Relaxed surfaces of Na8HfO6 (R-3)

Miller indices refer to the conventional cell with roughly a = 6.2 Å, c = 17.4 Å. A slab's termination, or an adsorbate's site, needn't be the most stable one. Unless it was free, the lattice is the bulk crystal's, which may come from another functional.

A (0001) slab (2 Hf, 16 Na and 12 O atoms), relaxed in r2SCAN:
30
Lattice="6.2471 0 0 -3.1236 5.4101 0 0 0 24.5726" pbc="T T F"
Na 3.971 0.027 7.469
Na 1.162 1.957 7.469
Na 4.238 3.425 7.469
O -0.885 1.578 8.271
O 2.2 3.855 8.271
O -1.315 5.388 8.271
Na 0 3.607 9.368
Hf 0 0 9.498
Na 3.124 1.803 9.514
O 4.485 0.061 10.707
O 0.934 1.496 10.707
O 3.952 3.853 10.707
Na -1.083 2.093 11.438
Na 1.852 3.425 11.438
Na -0.769 5.302 11.438
Na 4.395 0.182 13.135
Na 1.083 1.513 13.135
Na 3.892 3.715 13.135
O -0.934 2.111 13.865
O 1.762 3.546 13.865
O -0.828 5.164 13.865
Na 3.124 1.803 15.058
Hf 0 3.607 15.075
Na 0 0 15.204
O 0.885 2.029 16.302
O -1.809 3.629 16.302
O 0.924 5.162 16.302
Na 2.009 0.181 17.103
Na 5.085 1.649 17.103
Na 2.276 3.579 17.103
